Relaxed structures: Pd3AuSn2Sb6

In Pd3AuSn2Sb6, one Pd atom in 6 was replaced by Cu, Ag or Cd. All runs used one cell of 24 atoms, in which the atoms and the lattice relaxed.

Pd3AuSn2Sb6 (R-3), relaxed in HSEsol:
{"group": "R-3", "cell": {"a": 9.176, "c": 11.215}, "sites": [["Au", "3b", 0, 0, 0.5], ["Pd", "9d", 0, 0.5, 0.5], ["Sb", "18f", 0.0027, 0.2566, 0.6286], ["Sn", "6c", 0, 0, 0.1279]]}

Pd3AuSn2Sb6 (R-3), relaxed in HSE06:
{"group": "R-3", "cell": {"a": 9.269, "c": 11.318}, "sites": [["Au", "3b", 0, 0, 0.5], ["Pd", "9d", 0, 0.5, 0.5], ["Sb", "18f", 0.0021, 0.2561, 0.6287], ["Sn", "6c", 0, 0, 0.128]]}

Cu substituting for Pd in Pd3AuSn2Sb6 (R-3), 1 in 6, relaxed in r2SCAN:
24
Lattice="9.2887 -0.0453 0.0059 4.605 8.0267 -0.0277 -4.6264 -2.6893 7.587" pbc="T T T"
Sb 10.416 3.217 0.399
Sb 6.899 5.348 0.408
Sb 10.444 7.35 0.402
Sn -0.016 -0.017 1.47
Pd 2.317 1.323 1.891
Pd 6.961 1.3 1.894
Pd 4.619 5.336 1.877
Au 9.264 5.314 1.88
Sn 4.65 2.663 2.313
Sb 2.34 5.325 3.347
Sb 3.507 -0.616 3.389
Sb 8.083 3.277 3.358
Sb 6.916 -0.02 4.225
Sb 1.186 2.018 4.208
Sb 5.806 5.936 4.208
Sn 4.62 2.587 5.237
Au 0.004 -0.022 5.685
Cu 4.648 -0.044 5.688
Pd 2.306 3.992 5.671
Pd 6.951 3.969 5.674
Sn 9.281 5.351 6.11
Sb -1.193 2.047 7.134
Sb -1.178 -2.062 7.162
Sb 2.38 -0.068 7.151

Cu substituting for Pd in Pd3AuSn2Sb6 (R-3), 1 in 6, relaxed in PBEsol:
24
Lattice="9.2019 -0.0476 0.006 4.5596 7.9475 -0.0253 -4.5822 -2.6599 7.527" pbc="T T T"
Sb 10.303 3.171 0.406
Sb 6.829 5.305 0.412
Sb 10.358 7.273 0.408
Sn -0.017 -0.014 1.47
Pd 2.295 1.31 1.877
Pd 6.896 1.286 1.88
Pd 4.575 5.284 1.864
Au 9.176 5.26 1.867
Sn 4.606 2.634 2.284
Sb 7.993 3.247 3.327
Sb 2.321 5.263 3.317
Sb 3.489 -0.599 3.354
Sb 6.838 -0.001 4.207
Sb 1.188 1.995 4.181
Sb 5.739 5.869 4.183
Sn 4.575 2.565 5.214
Au 0.004 -0.02 5.64
Cu 4.605 -0.044 5.643
Pd 6.885 3.93 5.631
Pd 2.284 3.954 5.628
Sn 9.194 5.295 6.048
Sb -1.181 -2.035 7.1
Sb 2.372 -0.086 7.08
Sb -1.172 2.039 7.072

Cu substituting for Pd in Pd3AuSn2Sb6 (R-3), 1 in 6, relaxed in HSEsol:
24
Lattice="9.1503 -0.0365 0.0183 4.5435 7.9216 -0.0183 -4.5496 -2.6542 7.477" pbc="T T T"
Sb 10.262 3.18 0.419
Sb 6.802 5.287 0.415
Sb 10.302 7.263 0.418
Sn -0.005 -0.018 1.458
Pd 2.286 1.308 1.869
Pd 6.861 1.289 1.878
Pd 4.558 5.269 1.86
Au 9.133 5.25 1.869
Sn 4.577 2.634 2.28
Sb 3.461 -0.601 3.338
Sb 7.964 3.238 3.32
Sb 2.314 5.25 3.305
Sb 6.827 -0.005 4.176
Sb 1.184 1.995 4.158
Sb 5.725 5.856 4.162
Sn 4.572 2.56 5.172
Au 0.011 -0.019 5.608
Cu 4.586 -0.038 5.617
Pd 2.283 3.941 5.599
Pd 6.858 3.923 5.608
Sn 9.144 5.286 6.044
Sb -1.159 2.027 7.035
Sb -1.161 -2.034 7.058
Sb 2.346 -0.071 7.057

Cu substituting for Pd in Pd3AuSn2Sb6 (R-3), 1 in 6, relaxed in HSE06:
24
Lattice="9.255 -0.0444 0.016 4.5889 7.9935 -0.0225 -4.6015 -2.6784 7.5458" pbc="T T T"
Sb 10.379 3.203 0.42
Sb 6.875 5.328 0.416
Sb 10.407 7.323 0.413
Sn -0.01 -0.018 1.477
Pd 2.311 1.318 1.885
Pd 6.938 1.295 1.893
Pd 4.605 5.314 1.874
Au 9.233 5.292 1.882
Sn 4.631 2.653 2.293
Sb 2.335 5.301 3.331
Sb 3.497 -0.612 3.366
Sb 8.058 3.262 3.35
Sb 6.91 -0.015 4.209
Sb 1.189 2.011 4.193
Sb 5.79 5.909 4.193
Sn 4.615 2.585 5.214
Pd 2.304 3.975 5.646
Au 0.01 -0.022 5.658
Cu 4.637 -0.044 5.666
Pd 6.932 3.953 5.654
Sn 9.249 5.321 6.095
Sb -1.17 -2.054 7.123
Sb 2.365 -0.072 7.123
Sb -1.181 2.042 7.1

Ag substituting for Pd in Pd3AuSn2Sb6 (R-3), 1 in 6, relaxed in r2SCAN:
24
Lattice="9.4188 0.053 -0.0128 4.7551 8.0714 0.0382 -4.735 -2.6659 7.6153" pbc="T T T"
Sb 10.648 3.408 0.491
Sb 7.023 5.436 0.461
Sb 10.681 7.477 0.458
Sn 0.017 0.065 1.495
Pd 2.36 1.365 1.91
Pd 7.069 1.391 1.904
Pd 4.737 5.4 1.929
Au 9.447 5.427 1.923
Sn 4.702 2.665 2.326
Sb 3.49 -0.626 3.317
Sb 8.212 3.377 3.388
Sb 2.452 5.365 3.398
Sb 7.085 0.074 4.194
Sb 1.23 2.088 4.257
Sb 5.914 6.056 4.257
Sn 4.735 2.909 5.228
Au -0.008 0.032 5.718
Ag 4.702 0.058 5.711
Pd 2.37 4.067 5.737
Pd 7.079 4.094 5.731
Sn 9.423 5.279 6.233
Sb -1.245 -2.024 7.178
Sb 2.318 0.043 7.229
Sb -1.174 2.079 7.217

Ag substituting for Pd in Pd3AuSn2Sb6 (R-3), 1 in 6, relaxed in PBEsol:
24
Lattice="9.2995 0.032 -0.0047 4.6773 7.9983 0.0212 -4.6626 -2.6546 7.5578" pbc="T T T"
Sb 10.543 7.388 0.449
Sb 10.497 3.335 0.491
Sb 6.928 5.395 0.455
Sn 0.012 0.034 1.497
Pd 2.329 1.344 1.894
Pd 6.978 1.36 1.891
Pd 4.667 5.343 1.904
Au 9.317 5.359 1.902
Sn 4.645 2.653 2.29
Sb 3.459 -0.615 3.292
Sb 8.091 3.33 3.355
Sb 2.406 5.292 3.354
Sb 6.99 0.06 4.174
Sb 1.226 2.05 4.224
Sb 5.821 5.964 4.225
Sn 4.669 2.806 5.204
Au -0.003 0.017 5.672
Ag 4.647 0.033 5.67
Pd 2.336 4.016 5.683
Pd 6.986 4.032 5.681
Sn 9.302 5.257 6.158
Sb -1.231 -2.017 7.121
Sb -1.15 2.068 7.141
Sb 2.304 0.005 7.166

Ag substituting for Pd in Pd3AuSn2Sb6 (R-3), 1 in 6, relaxed in HSEsol:
24
Lattice="9.3128 0.0694 -0.0232 4.7163 7.9463 0.0505 -4.6952 -2.6131 7.5002" pbc="T T T"
Sb 10.531 3.378 0.478
Sb 6.945 5.371 0.469
Sb 10.585 7.376 0.46
Sn 0.019 0.091 1.484
Pd 2.333 1.351 1.882
Pd 6.99 1.385 1.87
Pd 4.692 5.324 1.907
Au 9.348 5.358 1.896
Sn 4.648 2.61 2.28
Sb 3.449 -0.608 3.262
Sb 8.111 3.341 3.331
Sb 2.438 5.277 3.345
Sb 6.992 0.095 4.134
Sb 1.222 2.069 4.198
Sb 5.843 5.982 4.202
Sn 4.683 2.909 5.141
Au -0.014 0.044 5.632
Ag 4.642 0.079 5.62
Pd 7 4.052 5.646
Pd 2.344 4.017 5.657
Sn 9.318 5.195 6.151
Sb -1.25 -1.98 7.066
Sb 2.293 0.062 7.107
Sb -1.155 2.052 7.113

Ag substituting for Pd in Pd3AuSn2Sb6 (R-3), 1 in 6, relaxed in HSE06:
24
Lattice="9.4024 0.0731 -0.0232 4.7643 8.0373 0.0509 -4.741 -2.6443 7.569" pbc="T T T"
Sb 10.641 3.426 0.487
Sb 7.011 5.428 0.469
Sb 10.684 7.462 0.465
Sn 0.021 0.093 1.508
Pd 2.356 1.367 1.899
Pd 7.058 1.403 1.888
Pd 4.739 5.385 1.925
Au 9.44 5.422 1.913
Sn 4.692 2.64 2.29
Sb 3.474 -0.62 3.288
Sb 8.196 3.381 3.361
Sb 2.466 5.342 3.38
Sb 7.066 0.094 4.166
Sb 1.23 2.092 4.237
Sb 5.903 6.054 4.239
Sn 4.73 2.963 5.176
Au -0.014 0.044 5.684
Ag 4.687 0.081 5.672
Pd 2.368 4.063 5.709
Pd 7.069 4.1 5.698
Sn 9.409 5.236 6.219
Sb -1.258 -2.004 7.13
Sb 2.308 0.068 7.178
Sb -1.166 2.072 7.179

Cd substituting for Pd in Pd3AuSn2Sb6 (R-3), 1 in 6, relaxed in r2SCAN:
24
Lattice="9.4722 -0.0005 0.0175 4.7357 8.0736 0.0448 -4.7216 -2.6571 7.6343" pbc="T T T"
Sb 7.028 5.421 0.483
Sb 10.694 7.444 0.476
Sb 10.722 3.361 0.594
Sn 0.012 0.056 1.515
Pd 2.372 1.354 1.924
Pd 7.108 1.354 1.933
Pd 4.739 5.391 1.947
Au 9.476 5.391 1.955
Sn 4.731 2.652 2.333
Sb 3.494 -0.654 3.272
Sb 8.257 3.337 3.434
Sb 2.451 5.361 3.41
Sb 7.22 0.017 4.2
Sb 1.236 2.09 4.274
Sb 5.929 6.025 4.286
Sn 4.745 2.954 5.235
Au 0.011 0.025 5.741
Cd 4.747 0.025 5.75
Pd 2.379 4.062 5.764
Pd 7.115 4.062 5.772
Sn 9.484 5.17 6.31
Sb -1.215 -2.039 7.208
Sb -1.172 2.099 7.242
Sb 2.274 0.033 7.3

Cd substituting for Pd in Pd3AuSn2Sb6 (R-3), 1 in 6, relaxed in PBEsol:
24
Lattice="9.358 -0.008 0.0171 4.6722 8.0036 0.0288 -4.6629 -2.6462 7.5747" pbc="T T T"
Sb 6.943 5.392 0.475
Sb 10.574 7.369 0.464
Sb 10.582 3.309 0.585
Sn 0.009 0.034 1.515
Pd 2.342 1.337 1.905
Pd 7.021 1.333 1.914
Pd 4.678 5.339 1.92
Au 9.357 5.335 1.928
Sn 4.675 2.641 2.296
Sb 3.46 -0.642 3.243
Sb 8.14 3.301 3.392
Sb 2.413 5.286 3.364
Sb 7.122 0.014 4.169
Sb 1.234 2.055 4.24
Sb 5.842 5.945 4.25
Sn 4.684 2.868 5.208
Au 0.01 0.014 5.692
Cd 4.689 0.01 5.701
Pd 2.346 4.016 5.707
Pd 7.025 4.012 5.715
Sn 9.367 5.156 6.223
Sb -1.213 -2.027 7.145
Sb 2.257 0.007 7.233
Sb -1.149 2.087 7.163

Cd substituting for Pd in Pd3AuSn2Sb6 (R-3), 1 in 6, relaxed in HSEsol:
24
Lattice="9.3546 -0.0004 0.0153 4.6769 7.9409 0.0449 -4.6646 -2.6118 7.5241" pbc="T T T"
Sb 6.937 5.343 0.486
Sb 10.569 7.323 0.472
Sb 10.585 3.303 0.583
Sn 0.011 0.072 1.5
Pd 2.342 1.332 1.896
Pd 7.019 1.332 1.904
Pd 4.68 5.303 1.919
Au 9.357 5.302 1.926
Sn 4.672 2.593 2.292
Sb 3.453 -0.64 3.225
Sb 8.146 3.282 3.38
Sb 2.423 5.262 3.351
Sb 7.119 0.022 4.148
Sb 1.224 2.058 4.213
Sb 5.845 5.925 4.225
Sn 4.684 2.914 5.155
Au 0.009 0.026 5.658
Cd 4.687 0.026 5.666
Pd 2.348 3.997 5.681
Pd 7.025 3.996 5.688
Sn 9.366 5.079 6.221
Sb -1.206 -2.006 7.103
Sb -1.15 2.068 7.136
Sb 2.254 0.03 7.183

Cd substituting for Pd in Pd3AuSn2Sb6 (R-3), 1 in 6, relaxed in HSE06:
24
Lattice="9.5212 0.0341 -0.0072 4.7895 8.0046 0.0678 -4.7756 -2.6123 7.5947" pbc="T T T"
Sb 7.065 5.391 0.505
Sb 10.783 7.408 0.485
Sb 10.782 3.385 0.575
Sn 0.008 0.129 1.525
Pd 2.384 1.357 1.914
Pd 7.144 1.374 1.91
Pd 4.778 5.359 1.948
Au 9.539 5.376 1.944
Sn 4.759 2.584 2.303
Sb 3.507 -0.638 3.245
Sb 8.296 3.344 3.404
Sb 2.492 5.327 3.39
Sb 7.226 0.064 4.186
Sb 1.238 2.097 4.253
Sb 5.957 6.031 4.262
Sn 4.769 3.08 5.162
Au -0.004 0.05 5.711
Cd 4.757 0.067 5.708
Pd 2.391 4.053 5.745
Pd 7.151 4.07 5.741
Sn 9.534 5.06 6.321
Sb -1.246 -1.996 7.169
Sb 2.287 0.071 7.229
Sb -1.176 2.074 7.228
